Relaxed structures: Fm-3m ZrO2(110) on Fd-3m MgSc2S4(110)

4 cells of ZrO2(110) on 1 of MgSc2S4(110), with [1-10] along [1-10]; the film is strained by +4.7% and +4.7% in the plane and −3.4% along its normal. The learned potential PET-MAD placed the film on the substrate, for up to three pairs of terminations. DFT then relaxed up to 6 Å on each side of the interface, with the rest of the substrate held and the rest of the film rigid, and the same atoms of each slab alone.

The interface (10 Mg, 88 O, 40 S, 20 Sc and 44 Zr atoms), relaxed in r2SCAN+rVV10:
202
Lattice="7.5195 0 0 0 10.6342 0 0 0 50.4" pbc="T T F"
S 3.776 6.367 6.659
S 3.757 1.553 6.995
Sc 3.76 4.106 7.179
Mg 3.76 7.926 8.489
S 1.801 9.395 8.735
S 5.714 9.401 8.74
Sc 2.06 1.17 8.837
Sc 5.458 1.175 8.837
S 1.918 3.827 8.791
S 5.599 3.829 8.797
Mg -0.001 5.178 9.063
S 0.001 1.29 10.389
Sc 0 9.346 10.502
S 3.757 1.477 10.61
Sc 3.76 4.069 10.689
S 3.759 6.582 10.711
S 7.518 6.778 10.749
Mg 3.76 0 12.499
Mg 0 2.659 12.499
S 1.991 4.066 12.499
S 5.529 4.066 12.499
Sc 1.88 6.646 12.499
Sc 5.64 6.646 12.499
S 1.769 9.226 12.499
S 5.751 9.226 12.499
S 3.76 6.568 14.268
S 0 6.725 14.268
Sc 3.76 3.988 14.379
Sc 0 9.305 14.379
S 0 1.251 14.49
S 3.76 1.408 14.49
Sc 1.88 1.329 16.259
Sc 5.64 1.329 16.259
S 1.991 3.909 16.259
S 5.529 3.909 16.259
Mg 0 5.317 16.259
Mg 3.76 7.976 16.259
S 1.769 9.383 16.259
S 5.751 9.383 16.259
S 0 1.251 18.028
S 3.76 1.408 18.028
Sc 3.76 3.988 18.139
Sc 0 9.305 18.139
S 3.76 6.568 18.25
S 0 6.725 18.25
Mg 3.725 0.039 20.007
Mg 7.518 2.691 19.973
S 1.997 4.061 20.026
S 5.519 4.05 19.988
Sc 1.858 6.635 20.049
Sc 5.672 6.624 20.021
S 5.69 9.192 20.013
S 1.749 9.211 20.098
S 3.801 6.48 21.747
S 7.209 1.176 21.82
Sc 3.784 3.888 21.848
S 0.008 6.702 21.855
Sc 7.406 9.222 21.942
S 3.477 1.413 22.009
Mg 3.432 8.472 23.083
S 5.793 4.105 23.65
Sc 5.416 1.161 23.681
Sc 1.22 1.544 23.759
S 1.531 9.757 23.797
S 2.099 3.936 23.875
S 5.594 9.242 23.853
Mg 0.287 5.754 24.513
S 2.37 6.996 24.708
O 6.949 1.722 24.787
Sc 4.153 5.413 24.89
S 3.64 1.374 25.526
O 7.431 7.108 26.103
O 0.325 4.501 26.188
Zr 6.327 3.063 26.308
O 4.758 6.638 26.303
Zr 1.889 8.848 26.38
O 4.185 4.157 26.462
Zr 5.83 8.489 26.542
O 0.036 9.729 26.476
Zr 2.176 3.367 26.618
O 3.903 9.268 26.656
O 0.577 2.083 26.947
Zr 0.326 6.033 27.828
O 5.778 1.918 27.909
O 1.879 7.58 27.931
Zr 0.05 0.415 28.096
Zr 3.936 0.433 28.062
O 2.197 4.898 28.051
Zr 4.357 5.639 28.094
O 2.011 10.293 28.079
O 2.754 2.277 28.208
O 6.138 4.628 28.158
O 5.783 9.954 28.228
O 6.069 7.313 28.284
O 0.31 1.528 29.812
O 4.113 4.166 29.838
O 0.508 6.712 29.825
O 3.997 6.848 29.781
O 3.913 9.455 29.835
O 4.29 1.41 29.875
Zr 5.949 3.094 29.871
Zr 2.13 3.164 29.949
Zr 2.032 8.376 29.891
Zr 5.738 8.509 29.93
O 0.226 9.435 29.855
O 0.314 4.035 30
Zr 0.306 0.508 31.611
Zr 4.066 0.508 31.611
O 2.186 1.819 31.611
O 5.946 1.819 31.611
O 2.186 4.512 31.611
O 5.946 4.512 31.611
Zr 0.306 5.825 31.611
Zr 4.066 5.825 31.611
O 2.186 7.136 31.611
O 5.946 7.136 31.611
O 2.186 9.829 31.611
O 5.946 9.829 31.611
O 0.306 1.853 33.347
O 4.066 1.853 33.347
Zr 2.186 3.166 33.347
Zr 5.946 3.166 33.347
O 0.306 4.478 33.346
O 4.066 4.478 33.346
O 0.306 7.171 33.347
O 4.066 7.171 33.347
Zr 2.186 8.483 33.347
Zr 5.946 8.483 33.347
O 0.306 9.795 33.346
O 4.066 9.795 33.346
Zr 0.306 0.508 35.082
Zr 4.066 0.508 35.082
O 2.186 1.819 35.081
O 5.946 1.819 35.081
O 2.186 4.512 35.082
O 5.946 4.512 35.082
Zr 0.306 5.825 35.082
Zr 4.066 5.825 35.082
O 2.186 7.136 35.081
O 5.946 7.136 35.081
O 2.186 9.829 35.082
O 5.946 9.829 35.082
O 0.306 1.853 36.817
O 4.066 1.853 36.817
Zr 2.186 3.166 36.817
Zr 5.946 3.166 36.817
O 0.306 4.478 36.817
O 4.066 4.478 36.817
O 0.306 7.171 36.817
O 4.066 7.171 36.817
Zr 2.186 8.483 36.817
Zr 5.946 8.483 36.817
O 0.306 9.795 36.817
O 4.066 9.795 36.817
Zr 0.306 0.508 38.553
Zr 4.066 0.508 38.553
O 2.186 1.819 38.552
O 5.946 1.819 38.552
O 2.186 4.512 38.553
O 5.946 4.512 38.553
Zr 0.306 5.825 38.553
Zr 4.066 5.825 38.553
O 2.186 7.136 38.552
O 5.946 7.136 38.552
O 2.186 9.829 38.553
O 5.946 9.829 38.553
Zr 2.185 3.166 40.188
Zr 5.944 3.166 40.188
Zr 2.185 8.483 40.188
Zr 5.944 8.483 40.188
O 0.308 1.864 40.271
O 4.068 1.864 40.271
O 0.308 4.467 40.27
O 4.068 4.467 40.27
O 0.308 7.181 40.271
O 4.068 7.181 40.271
O 0.308 9.784 40.27
O 4.068 9.784 40.27
O 2.189 1.799 42.009
O 5.948 1.799 42.009
O 2.188 4.518 42.005
O 5.948 4.518 42.005
O 2.189 7.116 42.009
O 5.948 7.116 42.009
O 2.188 9.835 42.005
O 5.948 9.835 42.005
Zr 0.31 0.51 42.21
Zr 4.07 0.51 42.21
Zr 0.31 5.827 42.21
Zr 4.07 5.827 42.21
Zr 2.186 3.168 43.491
Zr 5.946 3.168 43.491
Zr 2.186 8.485 43.491
Zr 5.946 8.485 43.491
O 0.308 1.943 43.747
O 4.068 1.943 43.747
O 0.308 7.26 43.747
O 4.068 7.26 43.747
O 0.309 4.419 43.752
O 4.068 4.419 43.752
O 0.309 9.736 43.752
O 4.068 9.736 43.752

The strained slab of Fm-3m ZrO2(110) alone (88 O and 44 Zr atoms), relaxed in r2SCAN+rVV10:
132
Lattice="7.5195 0 0 0 10.6342 0 0 0 30.72" pbc="T T F"
O 0.342 4.273 6.612
O 0.343 9.59 6.613
O 0.401 1.785 6.654
O 0.401 7.102 6.653
O 4.201 2.119 6.758
O 3.571 4.656 6.779
O 4.201 7.436 6.758
O 3.572 9.973 6.777
Zr 6.171 2.853 6.944
Zr 6.171 8.17 6.944
Zr 2.218 3.069 7.001
Zr 2.219 8.386 7.001
Zr 0.372 0.289 8.163
Zr 0.372 5.606 8.163
Zr 4.106 0.504 8.278
Zr 4.106 5.822 8.279
O 6.076 1.479 8.432
O 5.922 4.189 8.371
O 6.075 6.796 8.432
O 5.922 9.506 8.371
O 2.23 1.52 8.466
O 2.23 6.837 8.466
O 1.917 4.148 8.628
O 1.92 9.467 8.627
O 4.152 2.153 10.229
O 4.02 4.8 10.162
O 0.056 5.075 10.162
O 4.152 7.47 10.228
O 4.021 10.117 10.162
O 0.056 10.392 10.162
Zr 6.053 3.24 10.322
Zr 6.053 8.557 10.322
O 0.361 2.436 10.376
Zr 2.354 3.135 10.355
O 0.361 7.753 10.376
Zr 2.354 8.453 10.355
Zr 0.31 0.482 11.989
Zr 4.07 0.482 11.989
O 2.19 1.793 11.988
O 5.95 1.793 11.988
O 2.19 4.486 11.989
O 5.95 4.486 11.989
Zr 0.31 5.799 11.989
Zr 4.07 5.799 11.989
O 2.19 7.11 11.988
O 5.95 7.11 11.988
O 2.19 9.803 11.989
O 5.95 9.803 11.989
O 0.31 1.828 13.724
O 4.07 1.828 13.724
Zr 2.19 3.14 13.724
Zr 5.95 3.14 13.724
O 0.31 4.452 13.723
O 4.07 4.452 13.723
O 0.31 7.145 13.724
O 4.07 7.145 13.724
Zr 2.19 8.458 13.724
Zr 5.95 8.458 13.724
O 0.31 9.769 13.723
O 4.07 9.769 13.723
Zr 0.31 0.482 15.459
Zr 4.07 0.482 15.459
O 2.19 1.793 15.459
O 5.95 1.793 15.459
O 2.19 4.486 15.459
O 5.95 4.486 15.459
Zr 0.31 5.799 15.459
Zr 4.07 5.799 15.459
O 2.19 7.11 15.459
O 5.95 7.11 15.459
O 2.19 9.803 15.459
O 5.95 9.803 15.459
O 0.31 1.828 17.195
O 4.07 1.828 17.195
Zr 2.19 3.14 17.194
Zr 5.95 3.14 17.194
O 0.31 4.452 17.194
O 4.07 4.452 17.194
O 0.31 7.145 17.195
O 4.07 7.145 17.195
Zr 2.19 8.458 17.194
Zr 5.95 8.458 17.194
O 0.31 9.769 17.194
O 4.07 9.769 17.194
Zr 0.31 0.482 18.93
Zr 4.07 0.482 18.93
O 2.19 1.793 18.929
O 5.95 1.793 18.929
O 2.19 4.486 18.93
O 5.95 4.486 18.93
Zr 0.31 5.799 18.93
Zr 4.07 5.799 18.93
O 2.19 7.11 18.929
O 5.95 7.11 18.929
O 2.19 9.803 18.93
O 5.95 9.803 18.93
O 0.312 1.838 20.648
O 4.072 1.838 20.648
Zr 2.188 3.14 20.565
Zr 5.948 3.14 20.565
O 0.312 4.441 20.647
O 4.072 4.441 20.647
O 0.312 7.155 20.648
O 4.072 7.155 20.648
Zr 2.188 8.457 20.565
Zr 5.948 8.457 20.565
O 0.312 9.758 20.647
O 4.072 9.758 20.647
O 2.192 1.773 22.386
O 5.952 1.773 22.386
O 2.192 4.492 22.382
O 5.952 4.492 22.382
O 2.192 7.09 22.386
O 5.952 7.09 22.386
O 2.192 9.809 22.382
O 5.952 9.809 22.382
Zr 0.314 0.484 22.587
Zr 4.074 0.484 22.587
Zr 0.314 5.802 22.587
Zr 4.074 5.802 22.587
Zr 2.189 3.142 23.868
Zr 5.949 3.142 23.868
Zr 2.189 8.459 23.868
Zr 5.949 8.459 23.868
O 0.312 1.917 24.124
O 4.072 1.917 24.124
O 0.312 4.393 24.129
O 4.072 4.393 24.129
O 0.312 7.235 24.124
O 4.072 7.235 24.124
O 0.312 9.71 24.129
O 4.072 9.71 24.129
